Relaxed crystal structures

SrMgPF (R-3m), relaxed in r2SCAN:
{"group": "R-3m", "cell": {"a": 4.26, "c": 63.248}, "sites": [["Sr", "6c", 0, 0, 0.0576], ["Sr", "6c", 0, 0, 0.1922], ["Mg", "6c", 0, 0, 0.3186], ["Mg", "6c", 0, 0, 0.4325], ["P", "6c", 0, 0, 0.2445], ["P", "6c", 0, 0, 0.3603], ["F", "6c", 0, 0, 0.1533], ["F", "6c", 0, 0, 0.4636]]}

SrMgPF (R-3m), relaxed in r2SCAN:
{"group": "R-3m", "cell": {"a": 4.234, "c": 31.885}, "sites": [["Sr", "6c", 0, 0, 0.3853], ["Mg", "6c", 0, 0, 0.196], ["P", "6c", 0, 0, 0.1131], ["F", "6c", 0, 0, 0.3076]]}

SrMgPF (P63mc), relaxed in r2SCAN:
{"group": "P6_3mc", "cell": {"a": 4.263, "c": 10.652}, "sites": [["Sr", "2b", "1/3", "2/3", 0], ["P", "2b", "1/3", "2/3", 0.6851], ["Mg", "2a", 0, 0, 0.2457], ["F", "2a", 0, 0, 0.4297]]}

SrMgPF (P-3m1), relaxed in r2SCAN:
{"group": "P-3m1", "cell": {"a": 4.244, "c": 94.979}, "sites": [["Sr", "2c", 0, 0, 0.0385], ["Sr", "2c", 0, 0, 0.1154], ["Sr", "2c", 0, 0, 0.1923], ["Sr", "2c", 0, 0, 0.2692], ["Sr", "2c", 0, 0, 0.3461], ["Sr", "2d", "1/3", "2/3", 0.6194], ["Sr", "2d", "1/3", "2/3", 0.4147], ["Sr", "2c", 0, 0, 0.4488], ["Sr", "2d", "1/3", "2/3", 0.5171], ["P", "2d", "1/3", "2/3", 0.018], ["P", "2d", "1/3", "2/3", 0.0949], ["P", "2d", "1/3", "2/3", 0.1718], ["P", "2d", "1/3", "2/3", 0.2487], ["P", "2d", "1/3", "2/3", 0.3256], ["P", "2d", "1/3", "2/3", 0.9411], ["P", "2d", "1/3", "2/3", 0.8642], ["P", "2d", "1/3", "2/3", 0.7873], ["P", "2d", "1/3", "2/3", 0.7104], ["Mg", "2d", "1/3", "2/3", 0.9902], ["Mg", "2d", "1/3", "2/3", 0.0671], ["Mg", "2d", "1/3", "2/3", 0.144], ["Mg", "2d", "1/3", "2/3", 0.2209], ["Mg", "2d", "1/3", "2/3", 0.2978], ["Mg", "2d", "1/3", "2/3", 0.9133], ["Mg", "2d", "1/3", "2/3", 0.8363], ["Mg", "2d", "1/3", "2/3", 0.7594], ["Mg", "2d", "1/3", "2/3", 0.6825], ["F", "2d", "1/3", "2/3", 0.6453], ["F", "2c", 0, 0, 0.3723], ["F", "2d", "1/3", "2/3", 0.3887], ["F", "2d", "1/3", "2/3", 0.5934], ["F", "2c", 0, 0, 0.4228], ["F", "2d", "1/3", "2/3", 0.4408], ["F", "2d", "1/3", "2/3", 0.5431], ["F", "2c", 0, 0, 0.4749], ["F", "2d", "1/3", "2/3", 0.491]]}

SrMgPF (C2/m), relaxed in r2SCAN:
{"group": "C2/m", "cell": {"a": 13.684, "b": 4.219, "c": 11.742, "beta": 98.99}, "sites": [["Sr", "4i", 0.1151, 0, 0.2331], ["Sr", "4i", 0.3674, 0, 0.0613], ["Mg", "4i", 0.4441, 0, 0.3665], ["Mg", "4i", 0.8147, 0, 0.4464], ["P", "4i", 0.8802, 0, 0.2553], ["P", "4i", 0.6285, 0, 0.4364], ["F", "4i", 0.5554, 0, 0.1182], ["F", "4i", 0.1836, 0, 0.0501]]}

SrMgPF (Pnma), relaxed in r2SCAN:
{"group": "Pnma", "cell": {"a": 7.654, "b": 4.027, "c": 10.895}, "sites": [["Sr", "4c", -0.0112, 0.25, 0.6676], ["Mg", "4c", 0.1399, 0.25, 0.0071], ["P", "4c", 0.3586, 0.25, 0.3638], ["F", "4c", 0.886, 0.25, 0.4436]]}

SrMgPF (Cmcm), relaxed in r2SCAN:
{"group": "Cmcm", "cell": {"a": 4.311, "b": 13.935, "c": 6.106}, "sites": [["Sr", "4c", 0, 0.3304, 0.25], ["Mg", "4c", 0, 0.0847, 0.25], ["P", "4c", 0, 0.6774, 0.25], ["F", "4a", 0, 0, 0]]}

SrMgOS (Cmcm), relaxed in r2SCAN:
{"group": "Cmcm", "cell": {"a": 3.952, "b": 12.506, "c": 5.963}, "sites": [["Sr", "4c", 0, 0.3904, 0.25], ["Mg", "4c", 0, 0.0971, 0.25], ["S", "4c", 0, 0.705, 0.25], ["O", "4a", 0, 0, 0]]}

SrMgPF (P4/nmm), relaxed in r2SCAN+rVV10:
{"group": "P4/nmm", "origin": 2, "cell": {"a": 4.173, "c": 8.982}, "sites": [["Sr", "2c", 0.25, 0.25, 0.1488], ["Mg", "2b", 0.75, 0.25, 0.5], ["P", "2c", 0.25, 0.25, 0.6677], ["F", "2a", 0.75, 0.25, 0]]}

SrMgPF (R-3m), relaxed in r2SCAN:
{"group": "R-3m", "cell": {"a": 4.239, "c": 63.535}, "sites": [["Sr", "3a", 0, 0, 0], ["Sr", "3b", 0, 0, 0.5], ["Sr", "6c", 0, 0, 0.1151], ["Mg", "6c", 0, 0, 0.2905], ["Mg", "6c", 0, 0, 0.4056], ["P", "6c", 0, 0, 0.2489], ["P", "6c", 0, 0, 0.3639], ["F", "6c", 0, 0, 0.1543], ["F", "6c", 0, 0, 0.4612]]}
